Relaxed point defects in N9Ti8In2 (R-3m)

Each is one defect in a periodic cell, named by the atoms that it adds and removes. Nearby atoms may have rearranged, and its site needn't be the most stable one. Unless it was free, the lattice is the bulk crystal's, which may come from another functional.

One In vacancy (In17N81Ti72), relaxed in r2SCAN:
170
Lattice="4.5236 7.8352 0 4.5236 -7.8352 0 -1.5079 -0.8706 -26.6566" pbc="T T T"
Ti 3.018 -5.222 -25.456
Ti 1.51 -2.61 -25.456
Ti 4.526 -2.61 -25.455
Ti 0.002 0.001 -25.456
Ti 3.017 0.001 -25.455
Ti 6.033 0.001 -25.454
Ti 1.51 2.613 -25.455
Ti 4.525 2.613 -25.457
Ti 3.017 5.225 -25.454
N 3.016 -6.964 -24.235
N 1.508 -4.352 -24.236
N 4.524 -4.352 -24.234
N 0 -1.74 -24.235
N 3.016 -1.741 -24.234
N 6.032 -1.741 -24.233
N 1.508 0.871 -24.234
N 4.524 0.871 -24.234
N 3.016 3.483 -24.234
Ti 4.522 -6.095 -23.005
Ti 3.016 -3.482 -23.001
Ti 6.03 -3.483 -23.002
Ti 1.507 -0.871 -23.005
Ti 4.522 -0.871 -23.002
Ti 7.539 -0.87 -23.003
Ti 3.016 1.742 -23.004
Ti 6.03 1.741 -23
Ti 4.522 4.352 -23
N 3.017 -5.223 -21.811
N 1.508 -2.611 -21.811
N 4.524 -2.611 -21.81
N -0.001 0 -21.81
N 3.017 0 -21.81
N 6.031 0 -21.81
N 1.508 2.613 -21.81
N 4.523 2.612 -21.811
N 3.015 5.224 -21.81
Ti 3.015 -6.961 -20.615
Ti 1.509 -4.352 -20.625
Ti 4.52 -4.35 -20.615
Ti 0.003 -1.744 -20.615
Ti 3.016 -1.745 -20.615
Ti 6.033 -1.74 -20.617
Ti 1.509 0.871 -20.617
Ti 4.528 0.876 -20.615
Ti 3.022 3.484 -20.615
N 4.523 -6.094 -19.396
N 3.014 -3.483 -19.4
N 6.031 -3.484 -19.398
N 1.507 -0.871 -19.396
N 4.522 -0.869 -19.398
N 7.54 -0.87 -19.398
N 3.016 1.742 -19.396
N 6.031 1.743 -19.4
N 4.525 4.352 -19.4
Ti 3.013 -5.226 -18.071
Ti 1.504 -2.612 -18.071
Ti -0.002 -0.001 -18.077
Ti 3.01 -0.001 -18.077
Ti 1.504 2.608 -18.077
Ti 4.518 2.609 -18.071
Ti 4.544 -2.6 -18.035
Ti 6.028 -0.03 -18.038
Ti 2.988 5.236 -18.038
N 6.03 -1.742 -17.171
N 3.019 -6.965 -17.138
N 1.506 -4.354 -17.129
N 4.524 -4.359 -17.138
N 0.001 -1.738 -17.138
N 3.011 -1.738 -17.138
N 1.506 0.87 -17.128
N 4.516 0.87 -17.138
N 3.012 3.477 -17.138
In 2.988 -7.012 -14.91
In 1.509 -4.352 -14.893
In 4.553 -4.301 -14.91
In -0.055 -1.741 -14.91
In 3.075 -1.741 -14.91
In 4.554 0.822 -14.91
In 1.509 0.872 -14.897
In 2.989 3.534 -14.91
In 6.032 -1.741 -13.327
In 1.508 0.871 -11.761
In 6.032 3.483 -11.758
In 4.553 -4.304 -11.745
In 3.072 -1.74 -11.745
In 4.552 0.821 -11.744
In 7.511 0.82 -11.745
In 2.987 3.532 -11.744
In 4.465 6.095 -11.745
N 4.522 -4.351 -9.516
N 3.016 -1.743 -9.516
N 6.035 -1.739 -9.484
N 1.511 0.873 -9.525
N 4.529 0.877 -9.517
N 7.54 0.878 -9.517
N 3.024 3.484 -9.517
N 6.035 3.484 -9.527
N 4.53 6.092 -9.517
Ti 4.528 -6.09 -8.583
Ti 3.019 -3.48 -8.578
Ti 6.037 -3.451 -8.617
Ti 1.514 -0.869 -8.583
Ti 4.554 -0.881 -8.617
Ti 7.521 -0.881 -8.619
Ti 3.023 1.746 -8.584
Ti 6.037 1.747 -8.578
Ti 4.531 4.355 -8.578
N 3.018 -5.222 -7.259
N 1.51 -2.61 -7.259
N 4.524 -2.611 -7.256
N 0.003 0.002 -7.255
N 3.016 0.002 -7.254
N 6.033 0.003 -7.256
N 1.51 2.611 -7.254
N 4.525 2.613 -7.259
N 3.019 5.224 -7.256
Ti 4.526 -4.356 -6.04
Ti 3.014 -1.737 -6.04
Ti 6.032 -1.741 -6.038
Ti 1.509 0.871 -6.03
Ti 4.519 0.87 -6.039
Ti 7.544 0.87 -6.04
Ti 3.013 3.479 -6.039
Ti 6.032 3.483 -6.037
Ti 4.525 6.099 -6.04
N 4.524 -6.093 -4.844
N 3.018 -3.481 -4.845
N 6.033 -3.481 -4.845
N 1.509 -0.87 -4.844
N 4.526 -0.87 -4.845
N 7.54 -0.87 -4.845
N 3.018 1.742 -4.844
N 6.033 1.741 -4.845
N 4.524 4.354 -4.845
Ti 3.018 -5.222 -3.65
Ti 1.511 -2.61 -3.65
Ti 4.525 -2.611 -3.652
Ti 0.001 0.001 -3.654
Ti 3.018 0.002 -3.654
Ti 6.034 0.002 -3.653
Ti 1.51 2.614 -3.654
Ti 4.525 2.613 -3.651
Ti 3.018 5.225 -3.653
N 4.524 -4.352 -2.42
N 3.017 -1.741 -2.42
N 6.032 -1.74 -2.422
N 1.509 0.871 -2.419
N 4.525 0.871 -2.42
N 7.54 0.871 -2.42
N 3.017 3.483 -2.42
N 6.032 3.483 -2.421
N 4.525 6.095 -2.42
Ti 4.523 -6.094 -1.198
Ti 3.015 -3.482 -1.198
Ti 6.031 -3.482 -1.2
Ti 1.507 -0.871 -1.198
Ti 4.524 -0.871 -1.2
Ti 7.539 -0.871 -1.2
Ti 3.016 1.741 -1.197
Ti 6.031 1.741 -1.199
Ti 4.523 4.353 -1.199
N 3.017 -5.223 0.001
N 1.509 -2.611 0.001
N 4.524 -2.611 0.001
N 0.001 0.001 0.001
N 3.016 0.001 0.001
N 6.032 0.001 0.001
N 1.508 2.612 0.001
N 4.524 2.612 0.001
N 3.017 5.224 0.001
